Relaxed point defects in CdZnS2 (P-4m2)

Each is one defect in a periodic cell, named by the atoms that it adds and removes. Nearby atoms may have rearranged, and its site needn't be the most stable one. Unless it was free, the lattice is the bulk crystal's, which may come from another functional.

N in place of one S atom (Cd12NS23Zn12, charge +3, atomic moments summing to 1.3 μB), loosely relaxed in r2SCAN:
48
Lattice="-3.9553 -7.9106 -5.7039 3.9553 -7.9106 5.7039 -7.9106 3.9553 5.7039" pbc="T T T"
Zn -1.965 -9.925 -2.784
Zn -6.449 -5.962 -2.522
Zn -2.218 -5.925 -2.429
S -5.881 -3.973 -1.557
S -1.904 -11.897 -1.499
S -5.928 -7.914 -1.527
S -1.99 -7.935 -1.496
S -1.998 -3.912 -1.493
Cd -7.977 -4.201 -0.212
Cd -3.936 -11.832 -0.023
Cd -11.751 -3.959 0.012
Cd -7.923 -7.893 0.092
Cd -3.97 -7.898 0.097
Cd 0.002 -7.913 0.111
Cd -3.962 -3.974 0.115
Cd -0.002 -3.943 0.112
S -9.031 -1.95 0.999
S 0.012 -9.967 1.626
S -3.947 -9.909 1.583
S -7.929 -5.852 1.607
S -3.908 -5.933 1.642
S 0.036 -5.929 1.639
S -3.901 -1.957 1.61
S 0.042 -1.893 1.636
Zn -5.944 -9.892 2.756
Zn -2.003 -9.912 2.829
Zn -5.913 -5.872 2.799
Zn 1.957 -9.847 2.907
Zn -1.921 -5.923 2.896
Zn 2.005 -5.94 2.908
Zn -1.936 -1.99 2.884
Zn -5.435 -1.968 3.266
S -5.982 -11.9 3.987
S -5.986 -7.891 3.99
S -1.901 -7.958 4.116
S 2.052 -7.891 4.213
S -5.97 -3.967 4.171
S -1.975 -3.95 4.159
S -5.965 0.03 4.181
Cd -3.966 -7.6 5.392
Cd -7.796 -7.896 5.711
Cd 0.045 -7.925 5.713
Cd -3.939 -3.98 5.743
N -6.662 -9.878 6.877
S -0.065 -5.93 7.242
S -4.028 -6.014 7.275
S -3.984 -1.992 7.274
Zn -2.044 -6.001 8.472

N in place of one S atom (Cd12NS23Zn12, atomic moments summing to 0.7 μB), loosely relaxed in r2SCAN:
48
Lattice="-3.9553 -7.9106 -5.7039 3.9553 -7.9106 5.7039 -7.9106 3.9553 5.7039" pbc="T T T"
Zn -5.635 -5.93 -3.001
Zn -2.271 -5.934 -3.009
Zn -1.977 -9.904 -2.845
S -5.897 -7.884 -1.634
S -2.016 -7.89 -1.621
S -5.896 -3.987 -1.617
S -2.014 -3.98 -1.624
S -1.93 -11.886 -1.537
Cd -3.961 -7.93 -0.001
Cd -0.033 -7.939 -0.034
Cd -7.883 -3.961 -0.033
Cd -3.957 -3.952 0.011
Cd 0.013 -15.544 0.156
Cd 0.004 -12.137 0.161
S 0.003 -5.931 1.548
S 0.005 -1.903 1.54
S 0.034 -9.965 1.552
S -3.948 -9.892 1.589
S -7.918 -5.944 1.564
S -3.965 -5.949 1.588
S -8.002 -1.998 1.574
S -3.986 -1.974 1.578
N -0.001 -13.845 1.665
Zn -1.976 -5.937 2.843
Zn -6.001 -1.988 2.831
Zn -1.978 -1.964 2.835
Zn -5.932 -9.888 2.865
Zn -1.946 -9.903 2.853
Zn -5.96 -5.965 2.867
S -1.966 -7.92 4.121
S -5.945 -3.969 4.121
S -1.966 -3.945 4.113
S -5.938 0.001 4.111
S -5.971 -11.845 4.171
S -5.979 -7.934 4.184
S 2.029 -7.878 4.175
Cd -3.951 -7.924 5.709
Cd 0.006 -7.883 5.718
Cd -3.955 -3.95 5.692
Cd 0.004 -3.967 5.705
Cd -7.935 0.025 5.659
Cd -3.931 0.012 5.654
S -3.921 -5.922 7.281
S 0.09 -5.917 7.306
S -3.942 -1.96 7.256
Zn -5.922 -1.973 8.548
Zn -5.895 -5.91 8.579
Zn -1.93 -5.906 8.564

N in place of one S atom (Cd12NS23Zn12, charge +2, atomic moments summing to 0.7 μB), loosely relaxed in r2SCAN:
48
Lattice="-3.9553 -7.9106 -5.7039 3.9553 -7.9106 5.7039 -7.9106 3.9553 5.7039" pbc="T T T"
Zn -1.951 -9.878 -2.777
Zn -6.463 -5.953 -2.518
Zn -2.283 -5.874 -2.494
S -5.896 -3.968 -1.559
S -1.856 -11.88 -1.493
S -5.94 -7.909 -1.523
S -2 -7.895 -1.483
S -2.005 -3.892 -1.451
Cd -8.023 -4 -0.208
Cd -3.903 -11.841 -0.039
Cd -7.942 -7.865 0.095
Cd -3.968 -7.903 0.092
Cd -0.015 -7.922 0.104
Cd -3.979 -3.981 0.116
Cd -0.007 -3.916 0.127
S -8.954 -1.969 1.131
S 0.037 -9.99 1.611
S -3.941 -9.919 1.575
S 0.038 -5.929 1.647
S -7.947 -5.798 1.552
S -3.904 -1.96 1.615
S 0.059 -1.848 1.618
S -3.929 -5.938 1.651
Zn -5.95 -9.937 2.757
Zn -1.979 -9.913 2.811
Zn -5.964 -5.883 2.783
Zn 1.984 -9.852 2.92
Zn -1.932 -5.927 2.9
Zn 2.017 -5.933 2.918
Zn -1.91 -1.976 2.868
Zn -5.466 -1.986 3.251
S -6.009 -11.953 3.937
S -6.007 -7.908 3.951
S -1.911 -7.966 4.122
S 2.105 -7.885 4.228
S -5.974 -3.982 4.171
S -1.962 -3.943 4.153
S -5.977 0.01 4.174
Cd -4.012 -7.768 5.419
Cd 0.071 -7.943 5.683
Cd -3.938 -4.016 5.736
Cd -7.72 -11.675 5.785
Cd -7.737 -8.03 5.774
N -6.688 -9.906 6.929
S -4.035 -6.062 7.231
S -0.063 -5.95 7.224
S -3.987 -1.998 7.242
Zn -2.062 -6.033 8.448

N in place of one S atom (Cd24NS47Zn24, charge -1), relaxed in r2SCAN:
96
Lattice="0 7.9106 11.4078 7.9106 -11.8659 0 7.9106 11.8659 0" pbc="T T T"
Cd 3.955 -3.961 0.009
Cd 7.912 -4.005 0.002
Cd 11.87 -3.956 0.004
Cd 7.912 3.954 0.001
Cd 7.915 7.955 0.008
Cd 7.914 -11.589 0.231
Cd 7.913 -8.198 0.229
N 7.905 -9.893 1.599
S 7.912 -5.981 1.561
S 3.95 -1.972 1.571
S 7.911 -1.998 1.566
S 11.868 -1.974 1.573
S 3.866 1.97 1.597
S 7.91 1.972 1.577
S 11.948 1.976 1.597
S 3.953 5.922 1.567
S 7.918 5.945 1.571
S 11.879 5.92 1.579
S 7.908 9.929 1.566
Zn 1.63 1.969 2.652
Zn 14.177 1.984 2.651
Zn 9.873 -5.955 2.848
Zn 5.927 -1.98 2.844
Zn 9.891 -1.981 2.849
Zn 5.88 1.974 2.82
Zn 9.937 1.976 2.826
Zn 5.93 5.931 2.839
Zn 9.904 5.929 2.848
Zn 5.963 -5.954 2.863
Zn 5.946 9.903 2.859
Zn 9.871 9.898 2.855
S 5.942 -3.957 4.126
S 9.889 -3.962 4.123
S 1.952 0.028 4.081
S 5.926 0.001 4.118
S 9.895 0.002 4.121
S 13.866 0.036 4.083
S 1.952 3.914 4.082
S 13.871 3.917 4.089
S 5.921 3.951 4.122
S 9.906 3.95 4.129
S 5.932 7.906 4.13
S 9.899 7.91 4.131
Cd 7.917 -7.906 5.684
Cd 7.917 -3.955 5.709
Cd 3.913 0.012 5.665
Cd 7.908 -0.005 5.694
Cd 11.907 0.012 5.668
Cd 3.907 3.933 5.674
Cd 7.909 3.94 5.688
Cd 11.917 3.934 5.683
Cd 3.952 7.907 5.714
Cd 7.915 7.906 5.7
Cd 11.879 7.911 5.714
Cd 7.909 11.855 5.676
S 7.913 -5.938 7.28
S 7.912 -1.975 7.276
S 3.96 1.967 7.285
S 7.909 1.972 7.277
S 11.858 1.966 7.289
S 3.934 5.917 7.28
S 7.911 5.923 7.276
S 11.889 5.923 7.281
S 3.946 9.901 7.274
S 7.913 9.885 7.279
S 11.876 9.904 7.276
S 7.91 13.836 7.272
Zn 5.926 9.889 8.546
Zn 5.943 -1.967 8.587
Zn 9.88 -1.971 8.588
Zn 5.942 1.947 8.58
Zn 9.874 1.943 8.582
Zn 5.921 5.921 8.551
Zn 9.902 5.922 8.551
Zn 1.955 5.962 8.589
Zn 13.868 5.965 8.588
Zn 9.899 9.888 8.551
Zn 5.936 13.841 8.557
Zn 9.885 13.841 8.555
S 5.931 3.947 9.83
S 9.891 3.947 9.83
S 1.979 3.955 9.832
S 13.849 3.957 9.834
S 5.924 7.906 9.83
S 9.904 7.905 9.831
S 5.926 11.861 9.84
S 9.899 11.862 9.839
S 6 -0.009 9.88
S 9.823 -0.014 9.882
S 1.913 7.927 9.878
S 13.911 7.929 9.874
Cd 3.926 7.936 11.403
Cd 7.915 7.904 11.401
Cd 11.904 7.936 11.405
Cd 3.924 11.829 11.406
Cd 11.899 11.838 11.406

Ge in place of one S atom (Cd12GeS23Zn12, charge -2), loosely relaxed in r2SCAN:
48
Lattice="-3.9553 -7.9106 -5.7039 3.9553 -7.9106 5.7039 -7.9106 3.9553 5.7039" pbc="T T T"
Zn -5.942 -5.913 -2.893
Zn -2.003 -9.856 -2.849
S -1.973 -11.842 -1.634
S -5.986 -7.955 -1.529
S -1.895 -7.931 -1.524
S -6.03 -3.894 -1.516
S -1.911 -3.927 -1.534
Cd -3.938 -7.908 -0.062
Cd -3.965 -3.945 -0.091
Cd -0.026 -15.703 0.033
Cd -3.878 -11.895 0.005
Cd -7.917 -7.913 0.05
Cd -8.019 -3.892 0.022
S -3.958 -9.883 1.548
S -3.923 -5.913 1.522
Ge 0.008 -13.838 1.638
S -0.035 -9.859 1.578
S -7.92 -5.9 1.573
S 0.008 -5.939 1.585
S -7.812 -1.954 1.622
S -3.898 -1.993 1.558
S 0.011 -2.01 1.585
Zn -5.928 -9.902 2.848
Zn 1.909 -9.921 2.839
Zn -5.902 -5.91 2.794
Zn -1.973 -5.939 2.846
Zn -9.87 -1.974 2.818
Zn -5.846 -1.965 2.842
Zn -1.985 -9.88 2.856
Zn 1.967 -5.943 2.891
Zn -1.932 -1.982 2.859
S -5.919 -7.872 4.036
S -5.957 -11.908 4.06
S -1.993 -7.897 4.142
S 1.958 -7.95 4.077
S -5.888 -3.953 4.114
S -1.953 -3.972 4.145
S -5.916 -0.002 4.144
Cd -7.897 -8.032 5.72
Cd -4.017 -7.95 5.688
Cd 0.04 -7.906 5.693
Cd -7.856 -3.971 5.726
Cd -3.927 -3.973 5.714
Cd -7.885 0.009 5.738
S -4.015 -5.963 7.262
S -0.077 -5.954 7.28
S -3.971 -2.001 7.295
Zn -2.03 -5.958 8.522

Ge in place of one S atom (Cd12GeS23Zn12, charge +2), loosely relaxed in r2SCAN:
48
Lattice="-3.9553 -7.9106 -5.7039 3.9553 -7.9106 5.7039 -7.9106 3.9553 5.7039" pbc="T T T"
Ge -3.86 -7.147 -3.644
Zn -1.788 -6.234 -2.579
Zn -6.574 -5.727 -2.634
S -5.541 -7.669 -1.984
S -1.99 -12.02 -1.604
S -1.968 -4.112 -1.554
S -6.015 -3.867 -1.517
S -1.727 -8.167 -1.26
Cd -3.97 -11.797 -0.055
Cd -3.856 -7.864 0.043
Cd -3.961 -3.959 -0.006
Cd -8.029 -3.906 0.075
S -3.991 -9.876 1.543
S -0.021 -5.781 1.501
S -0.028 -10.088 1.641
S -7.834 -5.912 1.62
S -3.944 -5.904 1.579
S -3.919 -1.96 1.56
S 0.194 -1.694 1.643
S -7.883 -1.989 1.683
Zn -1.915 -1.989 2.727
Zn -5.908 -9.918 2.85
Zn -2.052 -9.845 2.833
Zn -1.966 -5.89 2.831
Zn -5.856 -5.934 2.898
Zn -5.867 -2.013 2.879
Zn -9.754 -6.021 2.977
S 1.733 -8.025 3.876
S -5.88 -7.952 4.132
S -2.02 -7.877 4.081
S -1.953 -3.883 4.063
S -5.834 0.038 4.104
S -6.029 -11.845 4.169
S -5.887 -3.966 4.164
Cd 3.595 -7.345 5.286
Cd -7.909 -7.765 5.516
Cd -7.859 0.165 5.634
Cd -3.922 -7.967 5.746
Cd -0.056 -7.936 5.665
Cd -3.885 -3.994 5.67
Cd -4.146 0.009 5.898
Cd -7.662 -4.002 5.965
S -0.2 -5.894 7.178
S -3.998 -5.96 7.259
S -3.924 -2.028 7.269
Zn -5.978 -2.045 8.42
Zn -5.925 -6.153 8.519
Zn -2.098 -5.872 8.561

Ge in place of one S atom (Cd12GeS23Zn12, charge +4), relaxed in r2SCAN:
48
Lattice="-3.9553 -7.9106 -5.7039 3.9553 -7.9106 5.7039 -7.9106 3.9553 5.7039" pbc="T T T"
Ge -3.937 -7.418 -3.175
Zn -6.561 -5.808 -2.559
S -5.793 -7.856 -1.684
S -2.104 -7.873 -1.66
S -2.035 -11.881 -1.622
S -5.912 -3.921 -1.57
S -1.966 -3.892 -1.551
Cd -3.959 -3.973 0.014
Cd -7.882 -3.908 0.042
Cd -3.971 -7.87 0.241
Cd 0.143 -7.89 0.211
S -3.967 -1.974 1.545
S -7.785 -1.915 1.542
S -0.075 -9.979 1.574
S -3.989 -9.921 1.583
S -7.83 -5.908 1.559
S -3.934 -5.856 1.632
S -0.018 -5.83 1.589
S 0.004 -1.781 1.634
Zn -5.957 -9.87 2.837
Zn -2.058 -9.863 2.85
Zn -9.746 -6.037 2.792
Zn -2.113 -2.091 2.836
Zn -5.886 -5.913 2.89
Zn -1.974 -5.91 2.893
Zn -5.86 -1.967 2.875
Zn -9.277 -1.867 3.179
S 1.845 -7.914 4.021
S -5.816 -11.861 4.077
S -5.873 -7.916 4.104
S -1.979 -7.905 4.076
S -6.026 -3.932 4.139
S -2.004 -3.943 4.142
S -5.849 0.065 4.098
Cd -7.902 -7.577 5.393
Cd -7.827 -0.047 5.628
Cd -0.055 -7.96 5.665
Cd -3.909 -7.833 5.675
Cd -4.002 -3.958 5.664
Cd -0.034 -3.901 5.676
Cd -4.047 -0.022 5.813
S -0.083 -5.937 7.162
S -3.999 -5.905 7.264
S -3.94 -2.008 7.271
Zn -5.973 -5.941 8.448
Zn -2.018 -5.901 8.454
Zn -5.905 -1.969 8.502
Cd -3.978 -4.382 10.857

Ge in place of one S atom (Cd12GeS23Zn12, charge +3, atomic moments summing to 0.5 μB), relaxed in r2SCAN:
48
Lattice="-3.9553 -7.9106 -5.7039 3.9553 -7.9106 5.7039 -7.9106 3.9553 5.7039" pbc="T T T"
Ge -3.956 -7.286 -3.522
Zn -6.569 -5.747 -2.613
S -5.63 -7.742 -1.906
S -2.01 -11.954 -1.599
S -1.992 -4.037 -1.576
S -5.962 -3.885 -1.549
S -1.83 -8.062 -1.384
Cd -3.984 -11.792 -0.04
Cd -3.966 -3.979 0.007
Cd -3.892 -7.865 0.091
Cd -7.926 -3.914 0.075
S -0.052 -10.017 1.628
S -3.995 -9.878 1.551
S -7.828 -5.915 1.606
S -3.937 -5.9 1.594
S -0.014 -5.81 1.555
S -7.858 -1.96 1.632
S -3.95 -1.98 1.551
S 0.113 -1.772 1.63
Zn -5.922 -9.888 2.842
Zn -2.07 -9.84 2.842
Zn -2.01 -2.054 2.762
Zn -9.744 -6.009 2.92
Zn -5.852 -5.93 2.898
Zn -1.973 -5.904 2.859
Zn -5.867 -2.015 2.885
Zn -9.537 -2.129 3.156
S 1.771 -7.979 3.969
S -5.883 -11.863 4.122
S -5.872 -7.939 4.126
S -2.007 -7.887 4.089
S -1.975 -3.913 4.099
S -5.84 0.03 4.103
S -5.929 -3.963 4.162
Cd -7.904 -7.613 5.447
Cd -7.865 0.032 5.613
Cd -3.918 -7.905 5.727
Cd -0.074 -7.949 5.685
Cd -3.929 -3.983 5.678
Cd -7.739 -3.968 5.918
Cd -4.16 -0.015 5.906
S -0.156 -5.905 7.167
S -3.997 -5.937 7.28
S -3.932 -2.035 7.293
Zn -5.951 -6.058 8.494
Zn -2.057 -5.906 8.523
Zn -5.95 -2.016 8.483
Cd -4.1 -3.932 10.955

Ge in place of one S atom (Cd24GeS47Zn24), relaxed in r2SCAN:
96
Lattice="0 7.9106 11.4078 7.9106 -11.8659 0 7.9106 11.8659 0" pbc="T T T"
Cd 11.881 -3.952 0.006
Cd 3.967 -3.944 0.009
Cd 3.939 0.019 0.033
Cd 7.89 -0.047 0.028
Cd 11.846 0.01 0.015
Cd 3.957 3.938 0.01
Cd 7.915 8.117 0.049
Cd 7.92 -4.149 0.076
S 7.902 -6.281 1.521
S 7.905 6.023 1.522
S 7.904 10.223 1.529
S 7.904 -2.076 1.569
S 3.947 -1.968 1.591
S 11.86 -1.969 1.577
S 4.044 1.984 1.611
S 7.907 1.983 1.555
S 11.778 1.982 1.593
S 3.951 5.923 1.567
S 11.864 5.921 1.561
Ge 7.915 -9.868 1.95
Zn 5.928 -6.011 2.843
Zn 9.88 -6.016 2.833
Zn 5.944 5.947 2.825
Zn 9.875 5.946 2.816
Zn 5.938 9.964 2.842
Zn 5.932 -1.989 2.862
Zn 9.88 -1.995 2.852
Zn 5.993 1.983 2.88
Zn 9.834 1.982 2.863
Zn 13.677 1.993 2.936
Zn 9.869 9.965 2.853
Zn 2.145 1.987 2.952
S 5.943 -4.004 4.088
S 9.859 -4.007 4.084
S 5.958 -0.006 4.141
S 9.874 -0.008 4.126
S 5.963 3.981 4.126
S 9.858 3.977 4.115
S 5.958 7.943 4.071
S 9.841 7.938 4.075
S 2.034 -0.007 4.222
S 13.791 -0.007 4.211
S 2.044 3.98 4.228
S 13.772 3.973 4.223
Cd 3.957 7.88 5.628
Cd 11.837 7.878 5.628
Cd 7.901 -3.976 5.689
Cd 7.924 -0.007 5.732
Cd 7.915 3.977 5.725
Cd 7.897 7.911 5.696
Cd 7.909 11.879 5.724
Cd 7.906 15.81 5.707
Cd 4.018 0.006 5.766
Cd 11.816 -0.001 5.754
Cd 4.031 3.992 5.76
Cd 11.782 3.975 5.756
S 3.967 9.839 7.24
S 11.814 9.837 7.238
S 7.904 -5.934 7.288
S 7.898 -2.004 7.275
S 3.96 1.998 7.307
S 7.918 1.985 7.29
S 11.863 1.989 7.307
S 7.897 5.947 7.296
S 3.984 5.97 7.306
S 11.818 5.962 7.298
S 7.889 9.882 7.281
S 7.912 13.851 7.305
Zn 5.863 -2.007 8.484
Zn 9.926 -2.007 8.5
Zn 1.984 5.918 8.546
Zn 13.821 5.917 8.534
Zn 5.939 2.003 8.561
Zn 9.89 1.994 8.569
Zn 5.942 5.936 8.608
Zn 9.857 5.938 8.592
Zn 5.918 9.87 8.556
Zn 9.858 9.873 8.554
Zn 5.939 13.853 8.58
Zn 9.884 13.858 8.581
S 5.871 -0.024 9.754
S 9.944 -0.023 9.766
S 2.019 7.908 9.794
S 13.771 7.906 9.781
S 5.926 11.858 9.825
S 9.884 11.859 9.82
S 5.962 3.943 9.873
S 9.872 3.947 9.87
S 1.972 3.976 9.86
S 13.86 3.976 9.852
S 5.922 7.916 9.858
S 9.863 7.914 9.855
Cd 7.886 -3.557 11.207
Cd 7.902 -0.398 11.18
Cd 11.86 11.849 11.402
Cd 7.908 11.897 11.399

Ge in place of one S atom (Cd24GeS47Zn24, charge -1, atomic moments summing to 0.6 μB), relaxed in r2SCAN:
96
Lattice="0 7.9106 11.4078 7.9106 -11.8659 0 7.9106 11.8659 0" pbc="T T T"
Cd 3.95 -3.94 0.014
Cd 11.869 -3.947 0.014
Cd 3.923 0.033 0.032
Cd 7.904 -0.003 0.026
Cd 11.882 0.022 0.023
Cd 3.933 3.944 0.022
Cd 11.882 3.941 0.013
Cd 7.909 3.978 0.003
Cd 7.908 8.009 0.039
Cd 7.911 -4.031 0.056
S 7.906 -6.06 1.544
S 3.952 -1.966 1.594
S 7.908 -1.993 1.581
S 11.868 -1.969 1.592
S 4.039 1.992 1.616
S 7.91 1.995 1.577
S 11.78 1.985 1.604
S 3.948 5.937 1.587
S 11.862 5.937 1.578
S 7.905 5.967 1.562
S 7.91 10.021 1.552
Ge 7.913 -9.879 1.816
Zn 5.948 -5.951 2.842
Zn 9.859 -5.951 2.849
Zn 9.88 5.947 2.846
Zn 5.932 -1.97 2.865
Zn 9.886 -1.971 2.862
Zn 2.069 1.992 2.911
Zn 5.978 1.987 2.879
Zn 9.847 1.989 2.871
Zn 13.749 1.984 2.897
Zn 5.933 5.948 2.852
Zn 5.958 9.927 2.858
Zn 9.865 9.928 2.86
S 5.935 -3.957 4.124
S 9.881 -3.954 4.126
S 9.872 0.005 4.148
S 5.955 3.975 4.141
S 9.861 3.976 4.137
S 5.942 7.924 4.121
S 9.874 7.922 4.118
S 2.048 -0.029 4.209
S 5.957 0.004 4.154
S 13.783 -0.029 4.203
S 2.045 4.013 4.204
S 13.774 4.004 4.192
Cd 7.905 -7.916 5.668
Cd 7.908 -3.964 5.71
Cd 7.919 -0.008 5.745
Cd 7.911 3.981 5.736
Cd 11.818 3.985 5.744
Cd 3.959 7.907 5.689
Cd 7.909 7.93 5.713
Cd 11.857 7.908 5.686
Cd 7.915 11.888 5.678
Cd 4.001 -0.007 5.764
Cd 11.831 -0.009 5.761
Cd 4.002 3.995 5.751
S 7.902 -5.944 7.283
S 7.908 -1.993 7.302
S 3.958 2 7.301
S 7.91 1.995 7.296
S 11.86 1.997 7.303
S 3.979 5.963 7.315
S 7.898 5.96 7.308
S 11.823 5.959 7.304
S 3.969 9.863 7.291
S 7.905 9.905 7.286
S 11.844 9.861 7.289
S 7.909 13.853 7.289
Zn 13.823 5.919 8.542
Zn 5.904 -1.992 8.554
Zn 9.912 -1.99 8.557
Zn 5.928 1.997 8.571
Zn 9.89 1.998 8.573
Zn 1.975 5.924 8.554
Zn 5.936 5.953 8.606
Zn 9.864 5.955 8.593
Zn 5.94 9.898 8.571
Zn 9.87 9.895 8.568
Zn 5.936 13.848 8.568
Zn 9.882 13.851 8.567
S 5.891 0.009 9.783
S 9.927 0.011 9.787
S 1.97 3.959 9.847
S 13.846 3.96 9.845
S 2.006 7.892 9.802
S 13.801 7.886 9.796
S 5.924 11.874 9.844
S 9.889 11.873 9.841
S 5.943 3.966 9.861
S 9.877 3.97 9.857
S 5.928 7.931 9.869
S 9.88 7.928 9.863
Cd 7.898 -3.693 11.322
Cd 7.907 -0.26 11.308

Ge in place of one S atom (Cd24GeS47Zn24, charge +1, atomic moments summing to 0.6 μB), relaxed in r2SCAN:
96
Lattice="0 7.9106 11.4078 7.9106 -11.8659 0 7.9106 11.8659 0" pbc="T T T"
Cd 11.867 -3.955 0.018
Cd 3.966 -3.944 0.014
Cd 3.931 0.006 0.04
Cd 11.834 -0.014 0.006
Cd 3.944 3.948 0.023
Cd 7.896 3.989 0.015
Cd 7.93 -4.133 0.076
Cd 7.892 -0.049 0.054
Cd 7.926 8.089 0.062
S 7.906 6.013 1.55
S 7.912 -6.269 1.553
S 7.908 -2.072 1.58
S 3.954 -1.974 1.602
S 11.862 -1.972 1.592
S 3.961 1.984 1.631
S 7.887 1.982 1.572
S 11.794 1.981 1.582
S 3.947 5.925 1.588
S 11.864 5.925 1.572
S 7.917 10.198 1.554
Ge 7.94 -9.861 2.013
Zn 5.926 -5.969 2.828
Zn 9.875 5.942 2.833
Zn 5.94 5.952 2.84
Zn 5.935 9.937 2.831
Zn 9.891 -5.991 2.857
Zn 5.937 -1.992 2.867
Zn 9.882 -1.993 2.86
Zn 5.953 1.982 2.889
Zn 9.82 1.972 2.874
Zn 9.893 9.929 2.859
Zn 13.514 1.99 3.087
Zn 2.221 1.994 3.16
S 5.938 -4 4.103
S 9.862 -3.996 4.098
S 5.948 -0.011 4.14
S 9.882 -0.012 4.134
S 5.952 3.979 4.133
S 9.873 3.967 4.122
S 5.951 7.949 4.089
S 9.85 7.929 4.091
S 13.825 -0.005 4.197
S 13.81 3.98 4.209
S 2.028 -0.037 4.252
S 2.046 4.009 4.278
Cd 7.903 -3.968 5.699
Cd 7.918 -0.006 5.726
Cd 7.917 3.968 5.729
Cd 3.957 7.89 5.652
Cd 7.898 7.908 5.711
Cd 11.842 7.873 5.655
Cd 4.038 -0.021 5.793
Cd 11.815 -0.002 5.764
Cd 4.062 4.006 5.807
Cd 11.79 3.97 5.767
Cd 7.916 11.871 5.77
Cd 7.911 15.818 5.763
S 7.905 -5.922 7.305
S 7.893 -1.995 7.281
S 3.957 1.988 7.319
S 7.913 1.978 7.294
S 11.87 1.985 7.317
S 7.893 5.94 7.306
S 11.838 5.946 7.309
S 3.973 5.987 7.332
S 11.81 9.827 7.268
S 3.964 9.853 7.26
S 7.879 9.873 7.301
S 7.905 13.849 7.327
Zn 5.876 -2.015 8.499
Zn 9.905 -1.996 8.513
Zn 5.94 1.997 8.57
Zn 9.884 1.986 8.573
Zn 1.973 5.928 8.572
Zn 5.939 5.943 8.617
Zn 9.859 5.932 8.589
Zn 13.835 5.906 8.557
Zn 5.909 9.873 8.581
Zn 9.85 9.871 8.575
Zn 5.935 13.854 8.608
Zn 9.883 13.855 8.594
S 5.864 -0.03 9.767
S 9.917 -0.027 9.798
S 1.99 7.926 9.825
S 13.779 7.903 9.799
S 5.913 11.858 9.849
S 9.867 11.859 9.836
S 5.965 3.943 9.878
S 9.877 3.941 9.867
S 1.974 3.976 9.866
S 13.86 3.972 9.875
S 5.918 7.917 9.885
S 9.849 7.904 9.862
Cd 7.873 -0.344 11.214
Cd 7.865 -3.615 11.254
Cd 11.845 11.874 11.398
